Relaxed crystal structures

VNi3 (I4/mmm), relaxed in revTPSS:
{"group": "I4/mmm", "cell": {"a": 3.479, "c": 7.101}, "sites": [["V", "2a", 0, 0, 0], ["Ni", "2b", 0, 0, 0.5], ["Ni", "4d", 0, 0.5, 0.25]]}
